Relaxed structures from a DFT study of the aqueous equilibrium C5H12NO2S⁺ ⇌ C5H11NO2S + H⁺; ligand, in any protonation state: L-methioninate

They can include metastable forms and fragments. Learned potentials proposed many of the starting structures.

A dissolved species (5 C, 12 H, 1 N, 2 O and 1 S atoms, charge +1, singlet), relaxed in B3LYP-D4 in a continuum of water:
21
pbc="F F F"
N 0.511 0.592 -1.559
C 0.595 -0.768 -0.95
C 0.689 -0.693 0.582
C -0.598 -0.338 1.329
S -1.354 1.28 0.936
C -0.103 2.417 1.597
C -0.586 -1.589 -1.449
O -0.508 -2.848 -1.045
O -1.482 -1.135 -2.131
H -0.287 1.123 -1.149
H 1.371 1.123 -1.361
H 1.51 -1.235 -1.34
H 1.022 -1.681 0.932
H 1.498 0.01 0.833
H -1.391 -1.074 1.122
H -0.407 -0.369 2.412
H -0.491 3.434 1.449
H 0.853 2.316 1.065
H 0.044 2.235 2.672
H 0.394 0.554 -2.581
H -1.28 -3.355 -1.365

A dissolved species (5 C, 12 H, 1 N, 2 O and 1 S atoms, charge +1, singlet), relaxed in B3LYP-D4 in a continuum of water:
21
pbc="F F F"
N 0.564 0.516 -1.498
C 0.612 -0.858 -0.909
C 0.691 -0.806 0.625
C -0.59 -0.413 1.363
S -1.268 1.247 1.007
C 0.026 2.31 1.707
C -0.544 -1.721 -1.397
O -1.424 -1.063 -2.141
O -0.627 -2.896 -1.111
H 0.461 0.502 -2.522
H -0.22 1.065 -1.085
H 1.528 -1.329 -1.294
H 0.98 -1.813 0.962
H 1.525 -0.14 0.895
H -1.412 -1.107 1.125
H -0.416 -0.482 2.447
H -0.316 3.347 1.583
H 0.982 2.182 1.18
H 0.155 2.094 2.777
H 1.435 1.02 -1.282
H -2.142 -1.658 -2.433

A dissolved species (5 C, 12 H, 1 N, 2 O and 1 S atoms, charge +1, singlet), relaxed in B3LYP-D4 in a continuum of water:
21
pbc="F F F"
N -0.167 -2.277 -0.374
C -0.683 -0.917 -0.728
C -1.119 -0.126 0.51
C -0.067 0.106 1.597
S 1.416 1.039 1.103
C 0.712 2.674 0.766
C 0.277 -0.175 -1.652
O 0.006 0.914 -2.113
O 1.363 -0.876 -1.963
H -0.024 -2.858 -1.212
H 0.73 -2.254 0.133
H -1.58 -1.093 -1.341
H -1.967 -0.666 0.961
H -1.52 0.832 0.149
H -0.545 0.627 2.441
H 0.318 -0.847 1.996
H 0.033 2.648 -0.097
H 0.184 3.057 1.652
H 1.558 3.338 0.535
H -0.845 -2.769 0.226
H 1.922 -0.377 -2.591

A dissolved species (5 C, 12 H, 1 N, 2 O and 1 S atoms, charge +1, singlet), relaxed in B3LYP-D4 in a continuum of water:
21
pbc="F F F"
N 0.821 -1.199 -0.522
C -0.282 -0.393 -1.129
C -0.685 0.769 -0.21
C -1.502 0.364 1.018
S -0.69 -0.74 2.227
C 0.632 0.335 2.854
C 0.086 0.093 -2.526
O 1.315 -0.246 -2.898
O -0.69 0.721 -3.213
H 0.53 -1.484 0.44
H 1.032 -2.047 -1.066
H -1.135 -1.078 -1.258
H -1.311 1.448 -0.807
H 0.216 1.337 0.073
H -1.826 1.27 1.553
H -2.406 -0.182 0.708
H 1.163 -0.237 3.628
H 0.202 1.242 3.302
H 1.34 0.607 2.059
H 1.691 -0.656 -0.434
H 1.5 0.077 -3.802

A dissolved species (5 C, 12 H, 1 N, 2 O and 1 S atoms, charge +1, singlet), relaxed in B3LYP-D4 in a continuum of water:
21
pbc="F F F"
N -1.057 -1.279 -0.308
C -0.244 -0.493 -1.288
C -0.018 0.946 -0.796
C 0.984 1.13 0.346
S 0.599 0.288 1.923
C -0.884 1.191 2.449
C 1.066 -1.194 -1.622
O 1.325 -2.239 -0.846
O 1.791 -0.8 -2.51
H -0.614 -1.257 0.635
H -1.181 -2.259 -0.597
H -0.824 -0.462 -2.22
H 0.345 1.523 -1.66
H -1 1.369 -0.534
H 1.978 0.751 0.063
H 1.097 2.204 0.555
H -1.714 1.05 1.742
H -1.172 0.781 3.428
H -0.659 2.262 2.555
H -1.994 -0.862 -0.217
H 2.177 -2.65 -1.095

A dissolved species with 12 outer waters (5 C, 36 H, 1 N, 14 O and 1 S atoms, charge +1, singlet), relaxed in B3LYP-D4 in a continuum of water:
57
pbc="F F F"
N 1.744 0.215 0.478
C 1.739 -1.22 0.845
C 2.322 -1.46 2.25
C 1.439 -1.079 3.439
S 0.952 0.676 3.59
C 2.564 1.472 3.833
C 0.34 -1.8 0.695
O 0.329 -3.1 0.728
O -0.665 -1.101 0.572
H 1.173 0.768 1.135
H 2.725 0.589 0.502
H 2.381 -1.735 0.116
H 2.541 -2.535 2.332
H 3.292 -0.943 2.301
H 0.485 -1.629 3.417
H 1.951 -1.366 4.37
H 2.365 2.539 4.007
H 3.205 1.367 2.947
H 3.069 1.049 4.714
H 1.403 0.371 -0.505
H -0.626 -3.508 0.738
O -2.175 -1.554 -1.773
H -1.763 -1.405 -0.898
H -2.563 -0.675 -2.031
O -0.869 2.522 -1.749
H -1.008 2.243 -0.815
H -1.458 3.303 -1.854
O -3.52 -3.842 -1.285
H -3.142 -2.96 -1.537
H -4.443 -3.667 -1.045
O -1.956 -4.211 0.881
H -2.558 -4.124 0.091
H -1.833 -5.164 1.015
O -1.485 1.553 0.788
H -1.19 0.618 0.753
H -1.072 1.923 1.583
O -3.068 0.889 -2.505
H -2.229 1.395 -2.416
H -3.607 1.258 -1.774
O -2.957 4.377 -1.753
H -3.42 3.751 -1.151
H -2.835 5.186 -1.233
O 3.74 1.521 -2.459
H 4.21 0.944 -3.081
H 2.804 1.2 -2.462
O -3.952 2.28 -0.213
H -3.157 1.998 0.298
H -4.7 2.24 0.401
O 4.361 1.155 0.179
H 4.238 1.334 -0.787
H 4.55 2.018 0.579
O 0.092 -1.582 -3.31
H -0.738 -1.66 -2.776
H 0.613 -2.368 -3.085
O 1.146 0.688 -2.209
H 0.778 -0.123 -2.643
H 0.439 1.367 -2.232

A dissolved species with 12 outer waters (5 C, 36 H, 1 N, 14 O and 1 S atoms, charge +1, singlet), relaxed in B3LYP-D4 in a continuum of water:
57
pbc="F F F"
N 0.014 1.246 1.348
C 0.125 -0.173 1.766
C 0.549 -0.318 3.237
C -0.502 0.013 4.298
S -1.153 1.722 4.311
C 0.341 2.661 4.73
C -1.175 -0.897 1.452
O -1.028 -2.196 1.403
O -2.233 -0.306 1.275
H -0.629 1.769 1.966
H 0.958 1.678 1.38
H 0.909 -0.614 1.139
H 0.853 -1.366 3.383
H 1.457 0.288 3.381
H -1.394 -0.622 4.182
H -0.085 -0.197 5.294
H 0.036 3.714 4.824
H 1.103 2.579 3.942
H 0.755 2.316 5.689
H -0.299 1.328 0.346
H -1.9 -2.691 1.118
O -3.041 -3.483 0.558
H -3.888 -3.206 0.942
H -3.072 -3.199 -0.402
O 0.45 -1.657 -4.709
H 0.149 -2.295 -4.015
H -0.347 -1.441 -5.216
O 2.631 -0.565 -0.809
H 2.668 0.23 -0.238
H 2.157 -0.257 -1.619
O -0.318 -3.309 -2.663
H -0.249 -4.255 -2.864
H 0.26 -3.164 -1.864
O -2.931 -2.646 -1.982
H -2.004 -2.855 -2.245
H -2.964 -1.67 -1.877
O 2.326 2.71 -3.759
H 3.295 2.716 -3.723
H 2.035 3.099 -2.901
O -0.629 1.487 -1.356
H -1.527 1.111 -1.482
H -0.03 0.976 -1.958
O 1.207 0.31 -2.97
H 0.953 -0.336 -3.674
H 1.639 1.082 -3.404
O 2.62 1.952 0.587
H 3.397 2.364 0.994
H 2.286 2.598 -0.08
O 1.293 3.482 -1.302
H 1.05 4.4 -1.106
H 0.451 2.973 -1.304
O 1.177 -2.891 -0.451
H 0.506 -2.751 0.242
H 1.688 -2.046 -0.493
O -3.051 0.1 -1.382
H -2.984 -0.027 -0.413
H -3.908 0.529 -1.53

A dissolved species with 12 outer waters (5 C, 36 H, 1 N, 14 O and 1 S atoms, charge +1, singlet), relaxed in B3LYP-D4 in a continuum of water:
57
pbc="F F F"
N 1.336 0.815 0.595
C 1.652 -0.488 1.232
C 1.792 -0.379 2.76
C 0.496 -0.233 3.56
S -0.55 1.216 3.18
C 0.526 2.578 3.709
C 0.602 -1.502 0.803
O 0.896 -2.732 1.125
O -0.419 -1.162 0.216
H 0.451 1.197 0.968
H 2.088 1.524 0.765
H 2.616 -0.82 0.819
H 2.297 -1.293 3.107
H 2.481 0.453 2.973
H -0.165 -1.099 3.4
H 0.736 -0.208 4.634
H -0.039 3.507 3.545
H 1.451 2.614 3.116
H 0.769 2.483 4.778
H 1.26 0.708 -0.444
H 0.156 -3.387 0.86
O -2.242 -2.672 -1.198
H -1.562 -2.114 -0.76
H -3.087 -2.218 -0.962
O -0.417 3.565 -2.46
H -0.687 2.69 -2.801
H 0.558 3.496 -2.354
O 1.33 0.547 -2.204
H 1.7 -0.273 -2.562
H 0.386 0.597 -2.522
O -0.933 -4.448 0.421
H -1.439 -4.807 1.168
H -1.583 -3.956 -0.142
O -4.355 -0.982 -0.605
H -4.818 -1.118 0.235
H -3.733 -0.236 -0.438
O -2.008 -1.699 -3.791
H -2.066 -2.133 -2.904
H -1.31 -2.179 -4.261
O -1.54 3.44 0.04
H -1.09 3.55 -0.836
H -0.847 3.585 0.702
O 0.53 -6.335 -1.067
H 0.023 -5.68 -0.54
H 1.457 -6.081 -0.944
O -1.257 0.815 -2.912
H -1.702 0.813 -2.029
H -1.526 -0.04 -3.327
O 2.338 3.062 -2.051
H 2.12 2.112 -2.219
H 2.932 3.328 -2.769
O -2.294 0.839 -0.345
H -2.055 1.767 -0.1
H -1.576 0.275 0.003
O 3.185 2.931 0.577
H 3.012 3.058 -0.387
H 4.125 2.705 0.641
